Relaxed structures: AlP

One point defect at a time was put into AlP: Al vacancy; P-on-Al antisite; Al-on-P antisite. The perfect cell has 72 atoms. Its lattice was held, and the atoms relaxed.

A neutral Al vacancy in AlP (P63/mmc), 72-atom cell, relaxed in r2SCAN:
{"group": "P-3m1", "cell": {"a": 10.793, "c": 11.416}, "sites": [["Al", "1b", 0, 0, 0.5], ["Al", "2c", 0, 0, 0.2278], ["Al", "2d", "1/3", "2/3", 0.2491], ["Al", "2d", "1/3", "2/3", 0.5033], ["Al", "2d", "1/3", "2/3", 0.7508], ["Al", "2d", "1/3", "2/3", 0.9993], ["Al", "6g", 0, 0.3282, 0], ["Al", "6h", 0, 0.332, 0.5], ["Al", "12j", 0.0038, 0.3351, 0.2501], ["P", "6i", 0.1089, 0.5544, 0.6267], ["P", "6i", 0.1103, 0.2206, 0.626], ["P", "6i", 0.1112, 0.5556, 0.1231], ["P", "6i", 0.1133, 0.2265, 0.1282], ["P", "6i", 0.2222, 0.4444, 0.8735], ["P", "6i", 0.2244, 0.4487, 0.3791]]}

A neutral Al vacancy in AlP (P63/mmc), 72-atom cell, relaxed in PBEsol:
{"group": "P-3m1", "cell": {"a": 10.719, "c": 11.493}, "sites": [["Al", "1b", 0, 0, 0.5], ["Al", "2c", 0, 0, 0.2323], ["Al", "2d", "1/3", "2/3", 0.2486], ["Al", "2d", "1/3", "2/3", 0.5033], ["Al", "2d", "1/3", "2/3", 0.7502], ["Al", "2d", "1/3", "2/3", 0.9988], ["Al", "6g", 0, 0.3284, 0], ["Al", "6h", 0, 0.332, 0.5], ["Al", "12j", 0.0037, 0.335, 0.2502], ["P", "6i", 0.1087, 0.5544, 0.6263], ["P", "6i", 0.1102, 0.2204, 0.6264], ["P", "6i", 0.111, 0.5555, 0.1227], ["P", "6i", 0.1128, 0.2256, 0.127], ["P", "6i", 0.222, 0.4441, 0.8732], ["P", "6i", 0.2241, 0.4483, 0.3785]]}

A neutral P-on-Al antisite in AlP (P63/mmc), 72-atom cell, relaxed in r2SCAN:
{"group": "P-3m1", "cell": {"a": 10.793, "c": 11.416}, "sites": [["Al", "1b", 0, 0, 0.5], ["Al", "2c", 0, 0, 0.2548], ["Al", "2d", "1/3", "2/3", 0.2497], ["Al", "2d", "1/3", "2/3", 0.4994], ["Al", "2d", "1/3", "2/3", 0.7497], ["Al", "2d", "1/3", "2/3", 0.9998], ["Al", "6g", 0, 0.3331, 0], ["Al", "6h", 0, 0.3334, 0.5], ["Al", "12j", 0.0017, 0.3346, 0.7498], ["P", "1a", 0, 0, 0], ["P", "6i", 0.109, 0.218, 0.1231], ["P", "6i", 0.111, 0.5555, 0.1248], ["P", "6i", 0.1112, 0.5556, 0.6239], ["P", "6i", 0.1117, 0.2234, 0.6241], ["P", "6i", 0.2218, 0.4437, 0.3731], ["P", "6i", 0.2229, 0.4459, 0.8744]]}

A neutral P-on-Al antisite in AlP (P63/mmc), 72-atom cell, relaxed in PBEsol:
{"group": "P-3m1", "cell": {"a": 10.719, "c": 11.493}, "sites": [["Al", "1b", 0, 0, 0.5], ["Al", "2c", 0, 0, 0.2548], ["Al", "2d", "1/3", "2/3", 0.0002], ["Al", "2d", "1/3", "2/3", 0.2501], ["Al", "2d", "1/3", "2/3", 0.4996], ["Al", "2d", "1/3", "2/3", 0.7498], ["Al", "6g", 0, 0.3333, 0], ["Al", "6h", 0, 0.3335, 0.5], ["Al", "12j", 0.0016, 0.3341, 0.7499], ["P", "1a", 0, 0, 0], ["P", "6i", 0.1085, 0.217, 0.1222], ["P", "6i", 0.1111, 0.5555, 0.1252], ["P", "6i", 0.1111, 0.5556, 0.6242], ["P", "6i", 0.1117, 0.2233, 0.6241], ["P", "6i", 0.2217, 0.4434, 0.3732], ["P", "6i", 0.223, 0.4459, 0.8746]]}

A neutral Al-on-P antisite in AlP (P63/mmc), 72-atom cell, relaxed in r2SCAN:
{"group": "P-6m2", "cell": {"a": 10.793, "c": 11.416}, "sites": [["Al", "1a", 0, 0, 0], ["Al", "6n", 0.2192, 0.1096, 0.3748], ["Al", "6n", 0.2226, 0.4452, 0.3751], ["Al", "6n", 0.2231, 0.4462, 0.1261], ["Al", "6n", 0.2439, 0.1219, 0.128], ["Al", "6n", 0.5545, 0.1089, 0.3776], ["Al", "6n", 0.5559, 0.1119, 0.1265], ["P", "1b", 0, 0, 0.5], ["P", "1c", "1/3", "2/3", 0], ["P", "1d", "1/3", "2/3", 0.5], ["P", "1e", "2/3", "1/3", 0], ["P", "1f", "2/3", "1/3", 0.5], ["P", "6l", 0.0006, 0.3368, 0], ["P", "6m", 0.0016, 0.3311, 0.5], ["P", "6n", 0.1091, 0.2182, 0.2421], ["P", "6n", 0.1102, 0.5551, 0.2506], ["P", "6n", 0.4483, 0.2241, 0.2545]]}

A neutral Al-on-P antisite in AlP (P63/mmc), 72-atom cell, relaxed in PBEsol:
{"group": "P-6m2", "cell": {"a": 10.719, "c": 11.493}, "sites": [["Al", "1a", 0, 0, 0], ["Al", "6n", 0.2193, 0.1097, 0.3752], ["Al", "6n", 0.2224, 0.4449, 0.375], ["Al", "6n", 0.2232, 0.4464, 0.1261], ["Al", "6n", 0.2447, 0.1224, 0.1304], ["Al", "6n", 0.5542, 0.1084, 0.3782], ["Al", "6n", 0.5562, 0.1124, 0.1268], ["P", "1b", 0, 0, 0.5], ["P", "1c", "1/3", "2/3", 0], ["P", "1d", "1/3", "2/3", 0.5], ["P", "1e", "2/3", "1/3", 0], ["P", "1f", "2/3", "1/3", 0.5], ["P", "6l", 0.0007, 0.3353, 0], ["P", "6m", 0.0017, 0.3311, 0.5], ["P", "6n", 0.1092, 0.2184, 0.2427], ["P", "6n", 0.1099, 0.555, 0.2502], ["P", "6n", 0.4495, 0.2248, 0.2557]]}
